Relaxed point defects in Lu2Sn2O7 (Fd-3m)

Each is one defect in a periodic cell, named by the atoms that it adds and removes. Nearby atoms may have rearranged, and its site needn't be the most stable one. Unless it was free, the lattice is the bulk crystal's, which may come from another functional.

F in place of one O atom (FLu16O55Sn16, charge -1), loosely relaxed in r2SCAN:
88
Lattice="0 10.3003 0 -10.3003 0 0 0 0 10.3003" pbc="T T T"
Lu -2.513 2.57 -0.001
Sn -5.209 5.1 0.019
Lu -7.727 7.755 0.031
Sn -7.854 2.385 0.188
O -1.37 9.048 0.906
O -6.513 3.81 0.973
O -3.912 8.62 1.226
O -9.106 9.203 1.24
F -5.968 1.299 1.278
O -3.614 1.286 1.286
O -0.794 1.283 1.288
O -9.11 3.661 1.324
O -8.992 6.436 1.284
O -6.116 6.442 1.281
O -1.616 6.436 1.286
O -3.921 4.258 1.353
O -6.502 9.076 1.595
O -1.374 3.825 1.665
Sn -7.857 0.193 2.378
Lu -7.731 5.115 2.536
Lu -2.51 0.003 2.57
Sn -0.013 2.605 2.605
Sn -2.585 5.19 2.585
Lu -10.252 7.727 2.579
Sn -5.208 7.775 2.551
Lu -4.98 2.651 2.653
O -3.872 6.503 3.479
O -9.11 1.328 3.668
O -6.507 0.975 3.801
O -1.374 1.668 3.824
O -8.615 9.08 3.788
O -4.24 9.075 3.802
O -9.357 3.893 3.886
O -6.41 3.868 3.866
O -3.49 3.929 3.929
O -1.3 6.077 3.88
O -6.436 6.808 3.866
O -1.258 8.994 3.877
O -9.04 6.477 4.211
O -3.918 1.353 4.256
Sn -5.209 0.025 5.1
Lu -7.728 2.537 5.114
Lu -2.581 7.735 5.139
Sn -7.741 7.764 5.107
Lu -10.257 10.294 5.146
Sn -2.584 2.585 5.19
Sn -10.296 5.165 5.164
Lu -5.195 5.172 5.169
O -1.294 3.876 6.077
O -6.436 9.006 6.064
O -8.992 1.287 6.436
O -6.118 1.289 6.436
O -1.617 1.285 6.436
O -6.853 6.438 6.433
O -3.873 6.438 6.435
O -0.946 6.433 6.438
O -9.043 8.66 6.392
O -3.875 9.396 6.374
O -3.868 3.481 6.504
O -9.036 4.213 6.472
O -6.431 3.873 6.806
O -1.303 8.992 6.797
Lu -10.253 2.58 7.726
Lu -2.581 5.141 7.734
Sn -10.297 7.709 7.707
Lu -5.195 7.706 7.699
Sn -2.585 10.288 7.685
Lu -7.729 0.037 7.756
Sn -5.207 2.553 7.773
Sn -7.739 5.111 7.761
O -3.914 1.226 8.621
O -9.038 6.4 8.659
O -3.493 8.946 8.947
O -1.37 0.908 9.046
O -1.259 3.878 8.994
O -6.431 6.068 8.999
O -1.296 6.796 8.996
O -9.357 8.987 8.976
O -6.409 9.008 9.005
O -6.509 1.6 9.066
O -8.616 3.795 9.076
O -4.239 3.8 9.075
O -9.107 1.247 9.212
O -3.869 6.372 9.394
Lu -4.982 10.222 10.226
Lu -10.257 5.147 10.293
Sn -2.582 7.685 10.288
Sn -0.01 10.268 10.266

F in place of one O atom (FLu16O55Sn16, atomic moments summing to 0.7 μB), loosely relaxed in r2SCAN:
88
Lattice="0 10.3003 0 -10.3003 0 0 0 0 10.3003" pbc="T T T"
Sn -7.816 2.525 0.048
Lu -2.533 2.57 0.001
Sn -5.18 5.123 0.009
Lu -7.725 7.733 0.001
O -6.488 3.828 0.942
O -1.339 9.035 0.919
O -3.902 8.635 1.237
F -6.285 1.294 1.279
O -3.752 1.286 1.286
O -0.877 1.285 1.287
O -9.063 3.592 1.304
O -3.904 4.241 1.336
O -9.004 6.435 1.285
O -6.102 6.439 1.283
O -1.63 6.437 1.286
O -9.065 9.269 1.264
O -6.483 9.056 1.627
O -1.337 3.841 1.652
Sn -7.822 0.056 2.516
Lu -2.531 0.002 2.57
Lu -5.011 2.633 2.635
Sn -0.007 2.585 2.586
Lu -7.725 5.139 2.568
Sn -2.578 5.174 2.581
Lu -10.295 7.711 2.581
Sn -5.18 7.752 2.56
O -3.863 6.478 3.491
O -9.066 1.307 3.603
O -6.484 0.944 3.819
O -1.339 1.655 3.84
O -8.655 9.03 3.842
O -4.23 9.057 3.817
O -9.371 3.875 3.869
O -6.414 3.862 3.862
O -3.494 3.901 3.9
O -1.289 6.082 3.867
O -6.435 6.806 3.865
O -1.278 9.003 3.87
O -3.903 1.338 4.239
O -9.023 6.451 4.216
Sn -5.179 0.014 5.123
Lu -7.725 2.57 5.14
Sn -7.734 7.735 5.137
Lu -2.581 7.73 5.144
Sn -2.578 2.582 5.174
Sn -10.299 5.157 5.155
Lu -5.168 5.163 5.162
Lu -10.296 10.293 5.162
O -1.286 3.866 6.082
O -6.435 9.008 6.066
O -9.004 1.287 6.438
O -6.103 1.289 6.434
O -1.63 1.286 6.436
O -9.021 4.218 6.447
O -6.813 6.438 6.434
O -3.865 6.437 6.436
O -0.94 6.436 6.437
O -9.023 8.658 6.421
O -3.864 9.382 6.397
O -3.86 3.494 6.478
O -6.433 3.869 6.804
O -1.289 9.006 6.791
Lu -7.724 0.004 7.734
Lu -10.296 2.581 7.71
Sn -5.179 2.562 7.748
Sn -7.732 5.141 7.732
Lu -2.58 5.145 7.729
Sn -10.299 7.719 7.716
Lu -5.168 7.712 7.709
Sn -2.578 10.293 7.7
O -3.902 1.239 8.634
O -9.021 6.426 8.654
O -1.336 0.92 9.032
O -6.486 1.632 9.046
O -8.658 3.847 9.025
O -1.278 3.87 9.003
O -6.432 6.069 9.003
O -1.286 6.792 9.007
O -9.37 9.005 8.997
O -6.413 9.011 9.01
O -3.494 8.974 8.973
O -4.229 3.816 9.056
O -9.062 1.269 9.28
O -3.861 6.396 9.38
Lu -5.012 10.239 10.239
Lu -10.296 5.163 10.292
Sn -2.577 7.701 10.291
Sn -0.006 10.288 10.287

F in place of one O atom (FLu16O55Sn16, charge +1), loosely relaxed in r2SCAN:
88
Lattice="0 10.3003 0 -10.3003 0 0 0 0 10.3003" pbc="T T T"
Sn -10.296 0.003 0.002
Sn -7.722 2.576 0.005
Sn -5.155 5.143 0.005
Sn -2.579 7.721 0.001
O -1.287 9.012 0.933
O -6.435 3.858 0.989
O -6.776 1.281 1.279
O -3.858 1.282 1.281
O -0.927 1.288 1.289
O -9.011 3.52 1.284
O -3.858 4.202 1.28
O -9.02 6.442 1.279
O -6.097 6.438 1.281
O -1.65 6.435 1.288
O -3.866 8.65 1.288
O -9.012 9.371 1.29
O -1.285 3.862 1.655
O -6.438 9.01 1.661
Lu -5.095 2.517 2.515
Lu -7.792 5.201 2.516
Sn -7.722 0.008 2.575
Sn -10.292 2.577 2.576
Sn -2.581 5.144 2.576
Sn -5.154 7.714 2.576
Lu -0.011 7.735 2.567
Lu -2.565 10.29 2.569
O -9.012 1.287 3.52
O -3.863 6.434 3.52
O -6.435 0.989 3.858
O -1.285 1.659 3.862
O -9.313 3.868 3.854
F -6.44 3.862 3.861
O -3.564 3.859 3.858
O -1.289 6.066 3.861
O -6.437 6.735 3.864
O -8.64 9.015 3.863
O -4.235 9.009 3.862
O -1.288 9.012 3.86
O -3.857 1.281 4.2
O -9.016 6.441 4.202
Sn -5.152 0.007 5.145
Sn -2.582 2.577 5.143
Sn -10.293 5.146 5.144
Sn -7.723 7.716 5.146
Lu -7.774 2.513 5.209
Lu -5.092 5.209 5.201
Lu -2.562 7.735 5.155
Lu -0.011 10.29 5.152
O -1.287 3.861 6.064
O -6.439 9.014 6.063
O -9.015 1.279 6.441
O -6.097 1.287 6.434
O -1.648 1.289 6.434
O -3.861 3.52 6.436
O -9.016 4.202 6.437
O -6.777 6.441 6.441
O -3.856 6.442 6.441
O -0.927 6.433 6.434
O -9.011 8.65 6.435
O -3.865 9.373 6.435
O -6.44 3.861 6.734
O -1.287 9.012 6.788
Sn -2.578 0.002 7.72
Sn -5.154 2.578 7.714
Lu -0.008 2.568 7.732
Sn -7.722 5.145 7.715
Lu -2.565 5.151 7.734
Sn -10.298 7.72 7.721
Lu -5.147 7.733 7.734
Lu -7.732 10.285 7.738
O -3.865 1.289 8.648
O -9.011 6.433 8.65
O -1.286 0.933 9.011
O -6.438 1.658 9.008
O -8.642 3.861 9.01
O -4.234 3.862 9.009
O -1.288 3.859 9.01
O -6.439 6.062 9.012
O -1.288 6.789 9.012
O -9.366 9.012 9.012
O -6.437 9.009 9.014
O -3.508 9.012 9.011
O -9.01 1.288 9.373
O -3.867 6.435 9.37
Lu -2.565 2.569 10.289
Lu -0.012 5.156 10.285
Lu -7.727 7.732 10.292
Lu -5.145 10.289 10.288

F in place of one O atom (FLu16O55Sn16, charge +1), loosely relaxed in HSE06:
88
Lattice="0 10.3003 0 -10.3003 0 0 0 0 10.3003" pbc="T T T"
Sn -0.006 0.007 0.003
Sn -5.153 5.139 0.001
O -6.417 3.792 0.919
O -1.287 9.009 0.919
F -6.892 1.272 1.272
O -3.908 1.288 1.285
O -0.939 1.289 1.286
O -8.995 3.474 1.28
O -3.863 4.241 1.303
O -9.016 6.438 1.286
O -6.08 6.431 1.288
O -1.648 6.439 1.286
O -3.869 8.635 1.265
O -9.002 9.401 1.294
O -1.282 3.869 1.652
O -6.427 9.065 1.655
Lu -2.58 -0.001 2.574
Lu -5.031 2.65 2.649
Sn -0.003 2.57 2.568
Lu -7.736 5.154 2.591
Sn -2.564 5.162 2.576
Sn -5.152 7.73 2.569
Lu -0.025 7.708 2.575
Sn -7.758 10.212 2.659
O -8.997 1.28 3.473
O -3.866 6.438 3.491
O -6.418 0.919 3.791
O -4.23 9.025 3.847
O -1.283 1.654 3.867
O -9.389 3.854 3.853
O -6.424 3.874 3.872
O -3.48 3.863 3.861
O -1.283 6.079 3.861
O -6.445 6.825 3.855
O -8.705 8.974 3.899
O -1.301 9.016 3.857
O -3.864 1.306 4.238
O -8.996 6.413 4.234
Sn -5.151 0.006 5.14
Sn -0.002 5.148 5.146
Lu -2.577 7.728 5.146
Lu -7.735 2.595 5.155
Sn -2.565 2.578 5.161
Lu -5.15 5.167 5.165
Sn -7.73 7.708 5.166
Lu -0.026 10.299 5.165
O -6.448 9.024 6.043
O -1.285 3.864 6.077
O -9.017 1.289 6.435
O -6.082 1.29 6.431
O -1.648 1.288 6.436
O -3.867 3.492 6.436
O -8.998 4.237 6.413
O -6.778 6.44 6.438
O -3.852 6.438 6.436
O -0.913 6.438 6.437
O -3.868 9.383 6.435
O -8.998 8.641 6.461
O -6.447 3.857 6.825
O -1.283 9.014 6.795
Sn -5.153 2.571 7.728
Lu -0.025 2.576 7.708
Lu -2.577 5.147 7.725
Sn -7.73 5.169 7.707
Lu -5.15 7.71 7.709
Sn -0.002 7.729 7.726
Lu -7.736 10.283 7.715
Sn -2.567 10.299 7.71
O -3.869 1.267 8.632
O -8.999 6.462 8.639
O -1.287 0.921 9.006
O -4.228 3.849 9.021
O -8.704 3.902 8.974
O -1.3 3.859 9.016
O -6.447 6.046 9.022
O -1.284 6.797 9.011
O -9.389 9.024 9.02
O -6.425 9.002 9
O -3.481 9.012 9.009
O -6.425 1.657 9.066
O -9.002 1.298 9.398
O -3.868 6.436 9.382
Sn -7.757 2.661 10.211
Lu -5.034 10.228 10.222
Lu -2.579 2.577 10.298
Lu -0.025 5.168 10.297
Lu -7.734 7.719 10.282
Sn -2.566 7.714 10.296

F in place of one O atom (FLu16O55Sn16, atomic moments summing to 0.7 μB), relaxed in HSE06:
88
Lattice="0 10.3003 0 -10.3003 0 0 0 0 10.3003" pbc="T T T"
Sn -7.81 2.543 0.029
Lu -2.538 2.569 0.003
Sn -5.179 5.124 0.011
Lu -7.727 7.736 0.01
O -6.489 3.829 0.929
O -1.341 9.034 0.907
O -3.904 8.623 1.233
F -6.278 1.296 1.277
O -3.748 1.287 1.287
O -0.863 1.285 1.288
O -9.064 3.573 1.299
O -3.906 4.251 1.339
O -9.006 6.433 1.285
O -6.092 6.439 1.284
O -1.64 6.437 1.286
O -9.067 9.285 1.27
O -6.484 9.055 1.639
O -1.339 3.841 1.664
Sn -7.816 0.038 2.534
Lu -2.536 0.004 2.567
Lu -5.009 2.635 2.638
Sn -0.011 2.585 2.586
Lu -7.727 5.137 2.562
Sn -2.579 5.176 2.581
Lu -10.29 7.711 2.582
Sn -5.18 7.753 2.559
O -3.864 6.48 3.481
O -9.068 1.303 3.587
O -6.484 0.933 3.819
O -1.342 1.665 3.84
O -8.649 9.023 3.849
O -4.242 9.059 3.814
O -9.382 3.874 3.866
O -6.417 3.865 3.864
O -3.483 3.904 3.903
O -1.288 6.071 3.867
O -6.436 6.817 3.862
O -1.277 9.005 3.867
O -9.019 6.447 4.228
O -3.905 1.341 4.251
Sn -5.18 0.013 5.12
Lu -7.727 2.563 5.136
Sn -7.732 7.734 5.139
Lu -2.582 7.732 5.141
Sn -2.578 2.583 5.176
Sn -10.299 5.156 5.154
Lu -5.17 5.165 5.162
Lu -10.291 10.291 5.161
O -1.285 3.866 6.07
O -6.436 9.01 6.056
O -9.006 1.288 6.438
O -6.092 1.288 6.434
O -1.64 1.286 6.436
O -9.016 4.23 6.442
O -6.819 6.438 6.434
O -3.865 6.438 6.435
O -0.926 6.436 6.437
O -9.019 8.646 6.425
O -3.864 9.393 6.394
O -3.861 3.484 6.479
O -6.433 3.868 6.815
O -1.289 9.006 6.802
Lu -7.727 0.011 7.736
Lu -10.292 2.584 7.711
Sn -5.179 2.562 7.749
Sn -7.73 5.143 7.73
Lu -2.581 5.143 7.73
Sn -10.299 7.719 7.717
Lu -5.17 7.712 7.708
Sn -2.578 10.292 7.697
O -3.905 1.235 8.623
O -9.017 6.43 8.643
O -1.338 0.909 9.032
O -6.487 1.643 9.045
O -8.651 3.855 9.018
O -1.28 3.868 9.005
O -6.433 6.058 9.006
O -1.285 6.803 9.007
O -9.382 9.006 8.999
O -6.417 9.01 9.009
O -3.484 8.971 8.97
O -4.243 3.815 9.059
O -9.063 1.273 9.299
O -3.861 6.394 9.39
Lu -5.01 10.236 10.238
Lu -10.292 5.162 10.29
Sn -2.578 7.698 10.29
Sn -0.009 10.286 10.288

F in place of one O atom (FLu16O55Sn16, charge -1), relaxed in HSE06:
88
Lattice="0 10.3003 0 -10.3003 0 0 0 0 10.3003" pbc="T T T"
Lu -2.509 2.564 0.004
Sn -5.207 5.1 0.025
Lu -7.727 7.757 0.033
Sn -7.855 2.394 0.18
O -1.376 9.05 0.89
O -6.52 3.814 0.963
O -3.918 8.608 1.215
O -9.108 9.215 1.24
F -5.958 1.3 1.276
O -3.609 1.285 1.287
O -0.778 1.283 1.288
O -9.111 3.652 1.326
O -8.994 6.435 1.285
O -6.107 6.442 1.283
O -1.629 6.436 1.286
O -3.925 4.268 1.363
O -6.51 9.074 1.604
O -1.379 3.821 1.679
Sn -7.857 0.186 2.387
Lu -7.729 5.116 2.538
Sn -5.207 7.778 2.547
Lu -2.504 0.005 2.563
Sn -0.015 2.606 2.606
Sn -2.584 5.192 2.588
Lu -10.252 7.73 2.581
Lu -4.976 2.653 2.655
O -3.868 6.511 3.469
O -9.111 1.331 3.658
O -6.513 0.968 3.803
O -1.379 1.681 3.821
O -8.611 9.078 3.79
O -4.253 9.087 3.787
O -9.37 3.894 3.887
O -6.409 3.874 3.872
O -3.483 3.935 3.936
O -1.299 6.069 3.88
O -6.43 6.824 3.868
O -1.26 8.998 3.874
O -9.041 6.48 4.226
O -3.922 1.362 4.267
Sn -5.208 0.026 5.096
Lu -7.728 2.539 5.115
Lu -2.583 7.737 5.135
Sn -7.737 7.766 5.107
Lu -10.255 10.293 5.143
Sn -2.583 2.588 5.193
Sn -10.297 5.164 5.162
Lu -5.191 5.175 5.173
O -6.432 9.005 6.049
O -1.294 3.877 6.069
O -8.993 1.288 6.437
O -6.107 1.289 6.434
O -1.629 1.284 6.435
O -6.855 6.439 6.434
O -3.867 6.438 6.436
O -0.935 6.434 6.438
O -9.042 8.647 6.39
O -3.87 9.405 6.365
O -3.864 3.47 6.513
O -9.037 4.229 6.475
O -6.426 3.874 6.822
O -1.301 8.991 6.803
Lu -10.254 2.583 7.729
Lu -2.583 5.137 7.737
Sn -10.297 7.71 7.707
Lu -5.191 7.702 7.698
Sn -2.585 10.285 7.681
Lu -7.727 0.036 7.757
Sn -5.207 2.549 7.775
Sn -7.736 5.11 7.763
O -3.921 1.214 8.608
O -9.038 6.398 8.646
O -3.483 8.939 8.94
O -1.376 0.892 9.049
O -1.263 3.875 8.998
O -6.428 6.052 9
O -1.295 6.804 8.994
O -9.37 8.986 8.976
O -6.41 9.001 9
O -6.517 1.61 9.063
O -8.614 3.797 9.075
O -4.254 3.786 9.088
O -9.109 1.247 9.222
O -3.865 6.363 9.404
Lu -4.978 10.219 10.223
Lu -10.257 5.145 10.291
Sn -2.583 7.681 10.285
Sn -0.012 10.265 10.265
